Relaxed structures from a DFT study of the reaction MoCl5 → MoCl4* + Cl* (dissociative adsorption) on bare Rh(111)

They can include metastable forms and reference structures, such as a clean host or a free molecule. Learned potentials proposed many of the starting structures, and made any amorphous part.

A slab (Cl5MoRh64, net moment 3.3 μB), relaxed in r2SCAN+rVV10 with the first 32 atoms held:
70
Lattice="10.7142 0 0 -5.3571 9.2788 0 0 0 25" pbc="T T F"
Rh 0 1.546 6
Rh 2.679 1.546 6
Rh 5.357 1.546 6
Rh 8.036 1.546 6
Rh -1.339 3.866 6
Rh 1.339 3.866 6
Rh 4.018 3.866 6
Rh 6.696 3.866 6
Rh -2.679 6.186 6
Rh 0 6.186 6
Rh 2.679 6.186 6
Rh 5.357 6.186 6
Rh -4.018 8.506 6
Rh -1.339 8.506 6
Rh 1.339 8.506 6
Rh 4.018 8.506 6
Rh 1.339 0.773 8.187
Rh 4.018 0.773 8.187
Rh 6.696 0.773 8.187
Rh 9.375 0.773 8.187
Rh 0 3.093 8.187
Rh 2.679 3.093 8.187
Rh 5.357 3.093 8.187
Rh 8.036 3.093 8.187
Rh -1.339 5.413 8.187
Rh 1.339 5.413 8.187
Rh 4.018 5.413 8.187
Rh 6.696 5.413 8.187
Rh -2.679 7.732 8.187
Rh 0 7.732 8.187
Rh 2.679 7.732 8.187
Rh 5.357 7.732 8.187
Rh 0.007 0.002 10.332
Rh 8.028 0 10.332
Rh 1.34 2.314 10.343
Rh 4.007 2.313 10.337
Rh 6.7 2.322 10.311
Rh -0.005 4.637 10.342
Rh 5.353 4.633 10.332
Rh -4.013 6.965 10.333
Rh -1.344 6.963 10.344
Rh 4.018 6.959 10.327
Rh -0.011 9.274 10.337
Rh 2.695 0.01 10.389
Rh 9.354 2.304 10.372
Rh 2.69 4.627 10.359
Rh 8.012 4.63 10.371
Rh 1.334 6.976 10.359
Rh 5.36 1.548 12.425
Rh -0.005 1.548 12.489
Rh 8.041 1.532 12.543
Rh -1.346 3.862 12.503
Rh 1.319 3.876 12.489
Rh 3.997 3.921 12.526
Rh 6.687 3.878 12.543
Rh -2.679 6.181 12.489
Rh -0.001 6.163 12.489
Rh 2.672 6.182 12.485
Rh 5.36 6.216 12.481
Rh -4.039 8.493 12.489
Rh 1.376 8.459 12.526
Rh 4.045 8.493 12.48
Rh 2.657 1.559 12.657
Rh -1.34 8.481 12.658
Cl 7.063 0.421 14.594
Cl 5.237 3.586 14.593
Mo 4.564 1.089 14.682
Cl 2.275 1.74 14.977
Cl -1.375 8.059 14.978
Cl 4.997 1.338 16.955

A slab (Cl5MoRh64, net moment 3.4 μB), relaxed in r2SCAN+rVV10 with the first 32 atoms held:
70
Lattice="10.7142 0 0 -5.3571 9.2788 0 0 0 25" pbc="T T F"
Rh 0 1.546 6
Rh 2.679 1.546 6
Rh 5.357 1.546 6
Rh 8.036 1.546 6
Rh -1.339 3.866 6
Rh 1.339 3.866 6
Rh 4.018 3.866 6
Rh 6.696 3.866 6
Rh -2.679 6.186 6
Rh 0 6.186 6
Rh 2.679 6.186 6
Rh 5.357 6.186 6
Rh -4.018 8.506 6
Rh -1.339 8.506 6
Rh 1.339 8.506 6
Rh 4.018 8.506 6
Rh 1.339 0.773 8.187
Rh 4.018 0.773 8.187
Rh 6.696 0.773 8.187
Rh 9.375 0.773 8.187
Rh 0 3.093 8.187
Rh 2.679 3.093 8.187
Rh 5.357 3.093 8.187
Rh 8.036 3.093 8.187
Rh -1.339 5.413 8.187
Rh 1.339 5.413 8.187
Rh 4.018 5.413 8.187
Rh 6.696 5.413 8.187
Rh -2.679 7.732 8.187
Rh 0 7.732 8.187
Rh 2.679 7.732 8.187
Rh 5.357 7.732 8.187
Rh 0 0 10.327
Rh 2.683 0.005 10.332
Rh 5.352 0.004 10.344
Rh 1.346 2.321 10.332
Rh 6.685 2.314 10.336
Rh 9.367 2.32 10.332
Rh -2.674 4.642 10.311
Rh 2.679 4.634 10.344
Rh 5.346 4.633 10.337
Rh 1.335 6.957 10.342
Rh 6.693 6.953 10.332
Rh 8.03 0.016 10.359
Rh 4.034 2.329 10.389
Rh -0.02 4.623 10.372
Rh -1.363 6.95 10.372
Rh 4.03 6.947 10.359
Rh 6.698 3.867 12.424
Rh 0.027 1.534 12.48
Rh 2.658 1.534 12.489
Rh 8.073 1.501 12.526
Rh -1.333 3.853 12.545
Rh 1.334 3.868 12.489
Rh -2.687 6.197 12.544
Rh -0.006 6.182 12.503
Rh 2.658 6.196 12.489
Rh 5.337 6.241 12.526
Rh -4.015 8.535 12.481
Rh -1.341 8.5 12.489
Rh 1.338 8.483 12.489
Rh 4.011 8.502 12.484
Rh 5.356 1.521 12.656
Rh 3.995 3.879 12.656
Cl 8.407 2.744 14.593
Cl 6.582 5.907 14.593
Mo 5.912 3.413 14.683
Cl 5.329 1.104 14.977
Cl 3.622 4.062 14.977
Cl 6.349 3.666 16.956

A slab (Cl5MoRh64, net moment 3.4 μB), relaxed in r2SCAN+rVV10 with the first 32 atoms held:
70
Lattice="10.7142 0 0 -5.3571 9.2788 0 0 0 25" pbc="T T F"
Rh 0 1.546 6
Rh 2.679 1.546 6
Rh 5.357 1.546 6
Rh 8.036 1.546 6
Rh -1.339 3.866 6
Rh 1.339 3.866 6
Rh 4.018 3.866 6
Rh 6.696 3.866 6
Rh -2.679 6.186 6
Rh 0 6.186 6
Rh 2.679 6.186 6
Rh 5.357 6.186 6
Rh -4.018 8.506 6
Rh -1.339 8.506 6
Rh 1.339 8.506 6
Rh 4.018 8.506 6
Rh 1.339 0.773 8.187
Rh 4.018 0.773 8.187
Rh 6.696 0.773 8.187
Rh 9.375 0.773 8.187
Rh 0 3.093 8.187
Rh 2.679 3.093 8.187
Rh 5.357 3.093 8.187
Rh 8.036 3.093 8.187
Rh -1.339 5.413 8.187
Rh 1.339 5.413 8.187
Rh 4.018 5.413 8.187
Rh 6.696 5.413 8.187
Rh -2.679 7.732 8.187
Rh 0 7.732 8.187
Rh 2.679 7.732 8.187
Rh 5.357 7.732 8.187
Rh 5.366 0.016 10.34
Rh -1.335 2.322 10.333
Rh 6.697 2.324 10.326
Rh 0.003 4.64 10.336
Rh 5.356 4.637 10.328
Rh -1.342 6.943 10.343
Rh -4.016 6.955 10.342
Rh 4.011 6.955 10.335
Rh -5.35 9.274 10.329
Rh -2.681 9.27 10.317
Rh 1.363 2.309 10.369
Rh 4.014 2.309 10.351
Rh 2.69 4.629 10.362
Rh 8.027 4.648 10.388
Rh 1.322 6.964 10.38
Rh 2.665 9.272 10.35
Rh -1.343 8.527 12.437
Rh -0.004 1.542 12.492
Rh 5.374 1.544 12.488
Rh 8.08 1.542 12.482
Rh -1.323 3.838 12.489
Rh 1.34 3.845 12.49
Rh 3.98 3.881 12.528
Rh 6.728 3.87 12.509
Rh 2.695 6.182 12.492
Rh 5.33 6.209 12.48
Rh -4.063 8.508 12.476
Rh 4.021 8.507 12.488
Rh 2.66 1.486 12.613
Rh -2.717 6.16 12.612
Rh 0.028 6.151 12.618
Rh 1.383 8.521 12.591
Cl 5.385 3.162 14.37
Mo -1.13 7.761 14.563
Cl 2.95 0.582 14.942
Cl 0.078 5.681 14.956
Cl -3.118 6.496 14.997
Cl 0.981 8.84 14.997

A slab (Cl5MoRh64, net moment 3.1 μB), relaxed in r2SCAN+rVV10 with the first 32 atoms held:
70
Lattice="10.7142 0 0 -5.3571 9.2788 0 0 0 25" pbc="T T F"
Rh 0 1.546 6
Rh 2.679 1.546 6
Rh 5.357 1.546 6
Rh 8.036 1.546 6
Rh -1.339 3.866 6
Rh 1.339 3.866 6
Rh 4.018 3.866 6
Rh 6.696 3.866 6
Rh -2.679 6.186 6
Rh 0 6.186 6
Rh 2.679 6.186 6
Rh 5.357 6.186 6
Rh -4.018 8.506 6
Rh -1.339 8.506 6
Rh 1.339 8.506 6
Rh 4.018 8.506 6
Rh 1.339 0.773 8.187
Rh 4.018 0.773 8.187
Rh 6.696 0.773 8.187
Rh 9.375 0.773 8.187
Rh 0 3.093 8.187
Rh 2.679 3.093 8.187
Rh 5.357 3.093 8.187
Rh 8.036 3.093 8.187
Rh -1.339 5.413 8.187
Rh 1.339 5.413 8.187
Rh 4.018 5.413 8.187
Rh 6.696 5.413 8.187
Rh -2.679 7.732 8.187
Rh 0 7.732 8.187
Rh 2.679 7.732 8.187
Rh 5.357 7.732 8.187
Rh 0 0.003 10.334
Rh 2.683 0.014 10.349
Rh 5.359 0.003 10.332
Rh 6.689 2.32 10.332
Rh 0.005 4.643 10.325
Rh 5.345 4.639 10.335
Rh 8.03 4.634 10.337
Rh -1.335 6.962 10.334
Rh 4.011 6.955 10.341
Rh 6.686 6.954 10.334
Rh 2.678 9.277 10.329
Rh 1.353 2.332 10.371
Rh 4.023 2.318 10.369
Rh 9.363 2.312 10.358
Rh 2.67 4.648 10.363
Rh 1.353 6.966 10.387
Rh -0.013 1.527 12.485
Rh 5.351 1.555 12.505
Rh 8.07 1.567 12.523
Rh -1.363 3.878 12.482
Rh 6.708 3.899 12.498
Rh -2.685 6.185 12.491
Rh -0.034 6.188 12.487
Rh 5.384 6.195 12.489
Rh -4.021 8.49 12.487
Rh -1.365 8.471 12.484
Rh 1.327 8.481 12.515
Rh 4.055 8.507 12.482
Rh 2.664 1.504 12.573
Rh 1.282 3.852 12.573
Rh 4.064 3.853 12.574
Rh 2.677 6.224 12.594
Cl 6.713 0.766 14.368
Mo 3.186 4.017 14.659
Cl 2.938 1.599 14.941
Cl 0.768 4.07 14.895
Cl 3.076 6.424 14.941
Cl 4.955 3.945 16.11

A slab (Cl5MoRh64, net moment 3.1 μB), relaxed in r2SCAN+rVV10 with the first 32 atoms held:
70
Lattice="10.7142 0 0 -5.3571 9.2788 0 0 0 25" pbc="T T F"
Rh 0 1.546 6
Rh 2.679 1.546 6
Rh 5.357 1.546 6
Rh 8.036 1.546 6
Rh -1.339 3.866 6
Rh 1.339 3.866 6
Rh 4.018 3.866 6
Rh 6.696 3.866 6
Rh -2.679 6.186 6
Rh 0 6.186 6
Rh 2.679 6.186 6
Rh 5.357 6.186 6
Rh -4.018 8.506 6
Rh -1.339 8.506 6
Rh 1.339 8.506 6
Rh 4.018 8.506 6
Rh 1.339 0.773 8.187
Rh 4.018 0.773 8.187
Rh 6.696 0.773 8.187
Rh 9.375 0.773 8.187
Rh 0 3.093 8.187
Rh 2.679 3.093 8.187
Rh 5.357 3.093 8.187
Rh 8.036 3.093 8.187
Rh -1.339 5.413 8.187
Rh 1.339 5.413 8.187
Rh 4.018 5.413 8.187
Rh 6.696 5.413 8.187
Rh -2.679 7.732 8.187
Rh 0 7.732 8.187
Rh 2.679 7.732 8.187
Rh 5.357 7.732 8.187
Rh 1.347 2.317 10.337
Rh 4.022 2.313 10.332
Rh 6.693 2.319 10.332
Rh 9.371 2.322 10.334
Rh -0.005 4.642 10.326
Rh 5.359 4.64 10.329
Rh -4.011 6.955 10.341
Rh 4.015 6.958 10.333
Rh -5.347 9.272 10.334
Rh -2.672 9.268 10.335
Rh 2.665 9.276 10.348
Rh 5.355 0.006 10.37
Rh 2.691 4.633 10.358
Rh 8.023 4.648 10.387
Rh -1.342 6.948 10.362
Rh 1.322 6.966 10.372
Rh 0.005 1.542 12.491
Rh 2.645 1.54 12.498
Rh 5.353 1.538 12.504
Rh 8.079 1.542 12.484
Rh -1.324 3.837 12.486
Rh 1.341 3.84 12.482
Rh 3.983 3.885 12.523
Rh 6.724 3.869 12.515
Rh 2.702 6.184 12.485
Rh 5.337 6.217 12.481
Rh -4.038 8.524 12.489
Rh 4.033 8.511 12.487
Rh 0.04 6.143 12.573
Rh -2.711 6.165 12.588
Rh 1.384 8.513 12.574
Rh -1.351 8.552 12.578
Cl 5.356 3.113 14.368
Mo -1.027 7.731 14.664
Cl 0.128 5.607 14.9
Cl -3.063 6.44 14.938
Cl 1.19 8.721 14.944
Cl 3.507 0.018 16.118

A slab (Cl5MoRh64, net moment 3.8 μB), relaxed in r2SCAN+rVV10 with the first 32 atoms held:
70
Lattice="10.7142 0 0 -5.3571 9.2788 0 0 0 25" pbc="T T F"
Rh 0 1.546 6
Rh 2.679 1.546 6
Rh 5.357 1.546 6
Rh 8.036 1.546 6
Rh -1.339 3.866 6
Rh 1.339 3.866 6
Rh 4.018 3.866 6
Rh 6.696 3.866 6
Rh -2.679 6.186 6
Rh 0 6.186 6
Rh 2.679 6.186 6
Rh 5.357 6.186 6
Rh -4.018 8.506 6
Rh -1.339 8.506 6
Rh 1.339 8.506 6
Rh 4.018 8.506 6
Rh 1.339 0.773 8.187
Rh 4.018 0.773 8.187
Rh 6.696 0.773 8.187
Rh 9.375 0.773 8.187
Rh 0 3.093 8.187
Rh 2.679 3.093 8.187
Rh 5.357 3.093 8.187
Rh 8.036 3.093 8.187
Rh -1.339 5.413 8.187
Rh 1.339 5.413 8.187
Rh 4.018 5.413 8.187
Rh 6.696 5.413 8.187
Rh -2.679 7.732 8.187
Rh 0 7.732 8.187
Rh 2.679 7.732 8.187
Rh 5.357 7.732 8.187
Rh -0.004 0.008 10.335
Rh 5.36 0.007 10.335
Rh -1.328 2.333 10.316
Rh 6.686 2.334 10.317
Rh 2.678 4.648 10.333
Rh -1.341 6.953 10.326
Rh 6.698 6.953 10.326
Rh 2.678 9.276 10.315
Rh 2.679 0.019 10.351
Rh 1.325 2.316 10.357
Rh 4.032 2.316 10.357
Rh 0.011 4.632 10.37
Rh 5.346 4.633 10.37
Rh 8.036 4.619 10.39
Rh 1.338 6.985 10.364
Rh 4.019 6.985 10.364
Rh 8.036 1.542 12.385
Rh 0.022 1.523 12.526
Rh 2.679 1.506 12.518
Rh 5.336 1.523 12.526
Rh 1.33 3.903 12.507
Rh 4.027 3.903 12.508
Rh -2.679 6.216 12.489
Rh -0.007 6.201 12.49
Rh 2.679 6.228 12.495
Rh 5.363 6.201 12.49
Rh -4.001 8.483 12.478
Rh -1.357 8.484 12.478
Rh 1.327 8.507 12.545
Rh 4.029 8.508 12.545
Rh -1.318 3.904 12.66
Rh 6.675 3.904 12.66
Cl 2.678 3.082 14.373
Mo 8.035 2.346 14.542
Cl 6.272 0.599 14.739
Cl 9.802 0.603 14.74
Cl -1.019 3.995 15.049
Cl 6.374 3.994 15.05
